Relaxed structures from a DFT study of cyclo[CH(SiCl)CHCHCHCH] adsorbed on Si/Ti-terminated C54-TiSi2(131) (axes a < b < c)

They can include metastable forms and reference structures, such as a clean host or a free molecule. Learned potentials proposed many of the starting structures, and made any amorphous part.

A slab (C5ClH5Si49Ti24), relaxed in rev-vdW-DF2 with the first 36 atoms held:
84
Lattice="11.2998 0 0 -0.3276 9.7828 0 0 0 25" pbc="T T F"
Ti 2.534 0.134 6.02
Si -0.004 1.211 6
Si 8.731 2.317 6.04
Ti 6.192 3.394 6.02
Si 3.653 4.472 6
Si 1.088 5.578 6.04
Ti 9.849 6.655 6.02
Si 7.311 7.733 6
Si 4.746 8.839 6.04
Si 6.667 0.95 6.575
Si 4.103 2.057 6.615
Ti 1.564 3.134 6.596
Si 10.325 4.211 6.575
Si 7.76 5.317 6.615
Ti 5.221 6.395 6.596
Si 2.682 7.472 6.575
Si 0.117 8.578 6.615
Ti 8.879 9.656 6.596
Si 4.083 0.167 8.302
Si 1.518 1.274 8.342
Ti 10.279 2.351 8.322
Si 7.74 3.428 8.302
Si 5.175 4.535 8.342
Ti 2.636 5.612 8.322
Si 0.098 6.689 8.302
Si 8.832 7.796 8.342
Ti 6.294 8.873 8.322
Si 8.189 1.013 8.918
Ti 5.651 2.09 8.898
Si 3.112 3.168 8.878
Si 0.547 4.274 8.918
Ti 9.308 5.351 8.898
Si 6.769 6.428 8.878
Si 4.204 7.535 8.918
Ti 1.666 8.612 8.898
Si 10.427 9.69 8.878
Si 0.521 2.393 10.627
Si 4.17 5.668 10.647
Ti 10.364 7.84 10.63
Si 7.849 8.898 10.61
Si 5.613 0.255 10.687
Ti 3.044 1.334 10.687
Si 9.252 3.514 10.681
Ti 6.702 4.594 10.677
Si 1.622 6.764 10.665
Ti 9.747 1.041 11.169
Si 7.208 2.16 11.193
Ti 2.081 4.299 11.203
Si 10.877 5.402 11.17
Si 3.211 8.66 11.183
Si 0.615 9.78 11.245
Si 4.607 3.28 11.288
Si 8.274 6.516 11.293
Ti 5.755 7.565 11.254
Si 0.616 7.798 12.786
Ti 7.217 0.297 12.878
Si 4.593 1.324 12.912
Ti 10.797 3.535 12.875
Si 8.332 4.523 12.92
Si 9.359 8.989 12.945
Si 1.987 2.476 13.027
Si 5.632 5.706 12.968
Ti 3.096 6.886 12.998
Si 11.247 1.071 13.443
Ti 9.865 6.499 13.443
Si 4.889 8.693 13.435
Si 8.816 2.095 13.491
Ti 6.171 3.276 13.531
Si 3.553 4.353 13.493
Si 1.068 5.363 13.506
Si 7.415 7.54 13.46
Ti 2.204 9.709 13.501
Si 6.031 0.946 14.924
C 2.808 8.078 15.169
C 4.304 8.363 15.297
H 2.418 7.069 15.376
C 2.117 9.223 15.717
H 4.895 7.585 15.802
H 1.027 9.297 15.804
C 3.314 0.484 15.974
Cl 6.145 2.975 15.996
C 4.407 9.771 15.982
H 3.019 1.463 16.35
H 4.788 9.703 17.02

A slab (C5ClH5Si49Ti24), relaxed in rev-vdW-DF2 with the first 36 atoms held:
84
Lattice="11.2998 0 0 -0.3276 9.7828 0 0 0 25" pbc="T T F"
Ti 2.534 0.134 6.02
Si -0.004 1.211 6
Si 8.731 2.317 6.04
Ti 6.192 3.394 6.02
Si 3.653 4.472 6
Si 1.088 5.578 6.04
Ti 9.849 6.655 6.02
Si 7.311 7.733 6
Si 4.746 8.839 6.04
Si 6.667 0.95 6.575
Si 4.103 2.057 6.615
Ti 1.564 3.134 6.596
Si 10.325 4.211 6.575
Si 7.76 5.317 6.615
Ti 5.221 6.395 6.596
Si 2.682 7.472 6.575
Si 0.117 8.578 6.615
Ti 8.879 9.656 6.596
Si 4.083 0.167 8.302
Si 1.518 1.274 8.342
Ti 10.279 2.351 8.322
Si 7.74 3.428 8.302
Si 5.175 4.535 8.342
Ti 2.636 5.612 8.322
Si 0.098 6.689 8.302
Si 8.832 7.796 8.342
Ti 6.294 8.873 8.322
Si 8.189 1.013 8.918
Ti 5.651 2.09 8.898
Si 3.112 3.168 8.878
Si 0.547 4.274 8.918
Ti 9.308 5.351 8.898
Si 6.769 6.428 8.878
Si 4.204 7.535 8.918
Ti 1.666 8.612 8.898
Si 10.427 9.69 8.878
Si 0.541 2.372 10.601
Si 9.308 3.479 10.609
Si 4.171 5.682 10.613
Si 7.822 8.896 10.604
Si 5.586 0.277 10.68
Ti 3.053 1.33 10.689
Ti 6.7 4.597 10.716
Si 1.589 6.786 10.677
Ti 10.35 7.843 10.673
Si 3.204 8.659 11.144
Ti 9.745 1.022 11.184
Si 7.234 2.163 11.192
Ti 2.084 4.315 11.205
Si 10.886 5.401 11.173
Si 4.593 3.281 11.293
Si 8.283 6.492 11.277
Si 0.615 9.771 11.261
Ti 5.72 7.619 11.393
Ti 7.159 0.32 12.838
Ti 10.846 3.502 12.839
Si 4.67 1.306 12.902
Si 8.462 4.323 12.858
Ti 3.141 6.812 12.88
Si 2.032 2.474 12.977
Si 5.608 5.678 13.018
Si 0.673 7.775 12.955
Si 9.372 8.982 12.978
Ti 9.832 6.431 13.444
Ti 2.177 9.78 13.398
Si -0.01 1.04 13.478
Si 3.521 4.349 13.499
Si 1.085 5.383 13.532
Si 8.896 1.978 13.573
Ti 6.235 3.27 13.604
Si 7.406 7.705 13.574
Si 4.615 8.766 13.655
Si 7.481 5.587 14.658
C 6.824 8.023 15.453
C 5.364 8.535 15.475
Cl 6.21 3.05 15.894
H 7.541 8.734 15.895
H 5.263 9.518 15.974
C 6.829 6.645 16.185
C 4.616 7.444 16.178
H 3.538 7.487 16.352
C 5.407 6.421 16.556
H 7.531 6.561 17.029
H 5.067 5.52 17.067

A slab (C5ClH5Si49Ti24), relaxed in rev-vdW-DF2 with the first 36 atoms held:
84
Lattice="11.2998 0 0 -0.3276 9.7828 0 0 0 25" pbc="T T F"
Ti 2.534 0.134 6.02
Si -0.004 1.211 6
Si 8.731 2.317 6.04
Ti 6.192 3.394 6.02
Si 3.653 4.472 6
Si 1.088 5.578 6.04
Ti 9.849 6.655 6.02
Si 7.311 7.733 6
Si 4.746 8.839 6.04
Si 6.667 0.95 6.575
Si 4.103 2.057 6.615
Ti 1.564 3.134 6.596
Si 10.325 4.211 6.575
Si 7.76 5.317 6.615
Ti 5.221 6.395 6.596
Si 2.682 7.472 6.575
Si 0.117 8.578 6.615
Ti 8.879 9.656 6.596
Si 4.083 0.167 8.302
Si 1.518 1.274 8.342
Ti 10.279 2.351 8.322
Si 7.74 3.428 8.302
Si 5.175 4.535 8.342
Ti 2.636 5.612 8.322
Si 0.098 6.689 8.302
Si 8.832 7.796 8.342
Ti 6.294 8.873 8.322
Si 8.189 1.013 8.918
Ti 5.651 2.09 8.898
Si 3.112 3.168 8.878
Si 0.547 4.274 8.918
Ti 9.308 5.351 8.898
Si 6.769 6.428 8.878
Si 4.204 7.535 8.918
Ti 1.666 8.612 8.898
Si 10.427 9.69 8.878
Si 0.519 2.398 10.62
Ti 10.37 7.846 10.646
Si 7.85 8.902 10.621
Si 5.623 0.231 10.674
Ti 3.042 1.333 10.665
Si 9.247 3.514 10.682
Ti 6.71 4.585 10.662
Si 4.158 5.678 10.652
Si 1.612 6.78 10.693
Ti 9.747 1.046 11.178
Si 7.214 2.147 11.209
Ti 2.075 4.31 11.184
Si 10.881 5.402 11.171
Ti 5.769 7.545 11.215
Si 3.206 8.65 11.198
Si 0.942 0.013 11.255
Si 4.602 3.302 11.263
Si 8.276 6.51 11.278
Si 4.558 1.379 12.794
Si 0.626 7.853 12.848
Ti 7.17 0.283 12.92
Ti 10.781 3.539 12.88
Si 8.312 4.511 12.926
Si 5.663 5.678 12.94
Si 9.333 8.999 12.949
Si 1.951 2.513 12.976
Ti 3.123 6.908 13.141
Si 4.862 8.63 13.35
Si 3.564 4.322 13.445
Ti 9.854 6.511 13.43
Si 7.398 7.541 13.442
Ti 2.507 0.048 13.505
Si 11.243 1.061 13.459
Si 8.792 2.088 13.518
Si 1.038 5.401 13.481
Ti 6.163 3.228 13.565
Si 5.639 0.834 14.833
C 4.366 7.985 15.287
C 3.063 7.305 15.473
H 5.257 7.449 15.636
C 2.081 8.316 15.655
C 2.658 9.605 15.71
H 1.02 8.108 15.808
H 2.96 6.289 15.85
C 4.163 9.431 15.865
Cl 5.776 2.832 16.023
H 2.453 0.683 16.129
H 4.465 9.448 16.935
